Relaxed structures from a DFT study of a stack of amorphous Al2O3 between Mo(110) electrodes with 6.2 more O per nm²

They can include metastable forms and reference structures, such as a clean host or a free molecule. Learned potentials proposed many of the starting structures, and made any amorphous part.

A periodic cell (Al66Mo80O113), relaxed in r2SCAN:
259
Lattice="10.3305 0 0 -0.961 10.8722 0 -0.2995 -0.2662 28.168" pbc="T T T"
Mo 1.625 2.444 0.017
Mo 9.387 2.968 0.028
Mo 6.513 3.819 0.015
Mo 4.1 4.515 0
Mo 8.81 5.818 0.038
Mo 0.985 7.8 -0.001
Mo 6.9 1.115 0.118
Mo 4.267 1.671 0.115
Mo 1.069 5.268 0.108
Mo 3.438 9.93 0.066
Mo 0.838 10.606 0.101
Mo 3.59 7.239 0.19
Mo -0.439 9.563 2.134
Mo 7.281 10.169 2.137
Mo 2.955 0.712 2.223
Mo 7.957 2.016 2.221
Mo 2.692 3.436 2.185
Mo 7.703 4.785 2.194
Mo 2.44 6.14 2.228
Mo -0.211 6.879 2.234
Mo 7.465 7.518 2.178
Mo 4.851 8.166 2.204
Mo 0.305 1.394 2.255
Mo 5.332 2.72 2.261
Mo 0.016 4.078 2.259
Mo 5.081 5.44 2.254
Mo 2.167 8.874 2.28
Mo 4.635 10.821 2.258
Mo 9.416 0.369 4.422
Mo 3.902 4.44 4.448
Mo 6.302 6.484 4.42
Mo 1.006 7.857 4.423
Mo 8.681 8.547 4.441
Mo 6.818 1.039 4.473
Mo 4.155 1.713 4.471
Mo 1.502 2.405 4.455
Mo 9.178 3.111 4.462
Mo 6.552 3.737 4.468
Mo 1.241 5.153 4.462
Mo 8.925 5.812 4.473
Mo 3.651 7.17 4.461
Mo 6.058 9.209 4.465
Mo 3.436 9.876 4.471
Mo 0.767 10.557 4.459
Mo 5.069 5.42 6.634
Mo 7.488 7.548 6.628
Mo -0.442 9.569 6.623
Mo 2.975 0.673 6.72
Mo 0.298 1.405 6.666
Mo 7.996 2.024 6.721
Mo 5.386 2.683 6.689
Mo 2.698 3.402 6.654
Mo 0.033 4.104 6.711
Mo 7.713 4.79 6.687
Mo 2.44 6.122 6.663
Mo -0.228 6.848 6.721
Mo 4.869 8.125 6.71
Mo 2.218 8.83 6.72
Mo 7.248 10.235 6.747
Mo 4.671 10.805 6.795
Mo 8.821 5.958 8.769
Mo 6.145 6.213 8.796
Mo 0.976 7.975 8.813
Mo 9.685 0.488 8.876
Mo 4.214 1.625 8.865
Mo 1.58 2.364 8.902
Mo 9.223 3.313 8.91
Mo 6.643 3.583 8.933
Mo 3.945 4.262 8.856
Mo 1.345 5.121 8.86
Mo 8.748 8.764 8.906
Mo 0.903 10.537 8.886
Mo 6.041 8.804 8.951
Mo 3.547 9.701 8.978
Mo 3.571 7.096 9.069
Mo 6.873 1.101 9.163
O -0.304 4.992 10.133
O 7.489 7.401 10.05
O 7.15 10.309 10.139
O 2.632 1.128 10.224
O 1.725 6.668 10.24
O 5.021 0.351 10.277
O -0.042 2.164 10.288
O 2.319 3.852 10.258
O 4.59 5.696 10.263
O 4.541 8.488 10.54
O 6.525 4.199 10.964
Al 0.23 6.529 11.377
O 7.29 1.459 11.476
Al 3.71 0.369 11.609
Al 2.738 3.236 11.829
Al 5.283 5.145 11.844
Al 7.588 7.244 11.823
Al 8.168 -0.032 11.885
Al -0.081 2.165 12.063
Al 7.305 3.08 12.068
O 8.919 6.198 12.146
O 0.44 8.2 12.104
O 4.004 2.057 12.176
O 9.879 0.441 12.255
O 5.917 6.781 12.311
O 8.013 8.91 12.315
Al 4.61 8.142 12.403
O 1.294 10.465 12.377
O 8.997 3.352 12.543
Al -0.395 9.791 12.48
O 3.669 4.592 12.639
O 3.686 9.914 12.63
O 0.885 5.491 12.697
O 3.067 7.305 12.725
Al 2.007 8.823 12.821
O 1.407 2.727 12.894
O 6.069 3.811 13.316
Al 9.562 4.897 13.363
Al 2.478 5.771 13.393
O 6.571 10.532 13.582
Al 4.684 2.652 13.689
Al 7.761 9.308 14.068
Al 4.775 10.442 14.086
O 5.062 8.574 14.159
O 5.614 1.346 14.31
O -0.825 9.611 14.283
O 8.146 5.351 14.412
O 1.731 8.634 14.54
Al 1.727 3.206 14.76
O 0.066 4.073 14.803
O 3.372 2.473 14.879
Al 6.768 4.321 14.921
O 2.249 5.077 15.02
O 7.412 7.933 15.055
O 7.984 3.041 15.432
O -0.188 6.944 15.424
Al 0.162 8.717 15.48
Al 8.405 6.582 15.596
O 3.694 10.471 15.58
O 5.89 5.842 15.65
Al 5.621 7.701 15.654
Al 2.834 9.013 15.866
Al 4.681 1.46 15.974
O 5.554 3.374 16.09
Al 0.804 5.577 16.104
O 0.956 2.308 16.218
Al 9.6 3.165 16.25
O 3.899 7.702 16.344
O 1.374 9.29 16.805
Al 7.107 2.625 16.92
O 6.338 9.11 17.007
O 9.22 9.122 16.995
O 6.167 1.118 17.089
O -0.441 4.712 17.152
Al 5.571 4.949 17.228
O 8.1 6.651 17.32
O 1.712 6.403 17.434
O 3.479 1.369 17.469
O 8.765 2.124 17.59
Al 1.744 1.711 17.663
Al 7.789 8.349 17.681
O 7.118 4.229 17.8
Al 3.564 6.695 17.77
O 3.859 4.814 17.908
Al 5.699 10.495 17.907
Al 0.215 9.574 18.025
O 5.424 6.633 18.107
Al 8.677 5.242 18.491
O 1.15 0.332 18.618
O 4.19 9.909 18.592
Al 4.166 0.489 18.848
O 1.679 2.981 18.927
Al 1.123 6.823 19.068
Al 2.967 4.161 19.247
O 7.564 0.323 19.299
Al 8.484 1.942 19.325
O 2.956 7.58 19.269
O 0.324 8.554 19.435
O -0.53 6.369 19.49
O 7.575 8.201 19.48
Al 6.268 6.859 19.624
O 9.26 3.785 19.704
O 7.453 5.647 19.903
O 2.172 10.346 19.893
O 5.11 1.35 19.979
O 2.042 5.48 20.029
Al 0.442 3.054 20.193
Al 3.384 9.095 20.157
O -0.353 1.427 20.329
O 7.16 2.734 20.285
Al 9.174 7.877 20.383
Al 1.497 -0.137 20.459
O 3.8 3.508 20.654
Al 6.482 0.391 20.795
O 4.924 6.635 20.752
Al 7.738 4.294 20.939
Al 5.453 2.798 21.041
Al 3.152 6.544 20.968
O 4.754 9.644 21.162
O -0.846 9.809 21.279
O 2.602 8.092 21.679
Al 9.5 0.48 21.839
O 1.995 0.808 21.821
O 1.102 3.538 21.797
O 6.106 4.381 21.865
O 6.923 10.56 21.93
O 6.038 1.524 22.212
Al 2.889 3.787 22.212
O 9.063 7.527 22.179
O 8.869 4.705 22.284
O 3.44 5.478 22.411
Al 5.311 5.907 22.426
O 8.917 2.108 22.453
Al 5.871 9.192 22.465
O 6.256 7.484 22.681
Al -0.361 3.459 22.83
Al -0.996 9.146 23.128
Al 2.997 0.876 23.214
Al 7.378 1.934 23.23
O 3.665 2.572 23.226
Al 8.916 6.134 23.286
Al 2.205 8.528 23.34
O -0.124 0.117 23.48
O 2.832 10.162 23.664
O 0.506 8.557 23.869
O 5.351 9.226 24.176
O 7.104 3.305 24.303
O 0.028 5.777 24.282
O 5.143 5.883 24.321
O 7.923 8.982 24.327
O 0.145 3.013 24.414
O 7.603 6.135 24.441
O 7.392 0.849 24.611
O 2.509 7.292 24.598
Al 6.601 7.688 24.557
Al 0.479 1.248 24.747
O 2.208 1.298 24.764
O 2.562 4.315 24.868
Al 3.49 5.854 25.046
Al 4.122 10.26 24.955
Al 6.451 4.797 25.057
Al 3.538 2.663 25.167
Al 0.688 7.257 25.208
Al 7.525 10.498 25.246
O 4.847 1.129 25.286
Al 0.821 4.448 25.357
Al 6.302 2.142 25.484
O 5.125 3.563 25.726
O 9.905 0.417 25.998
O 6.581 7.742 26.45
O 1.187 5.97 26.456
O -0.371 8.081 26.459
O 4.124 9.436 26.501
O 7.023 4.993 26.811
O 4.058 5.888 26.761
O 7.298 2.313 26.944
O 0.343 3.484 26.856
O 6.755 10.412 26.908
O 2.973 2.64 26.962
Mo 8.378 7.931 27.886
Mo 5.875 6.368 27.97
Mo 5.675 8.934 27.979
Mo 9.371 0.264 28.079
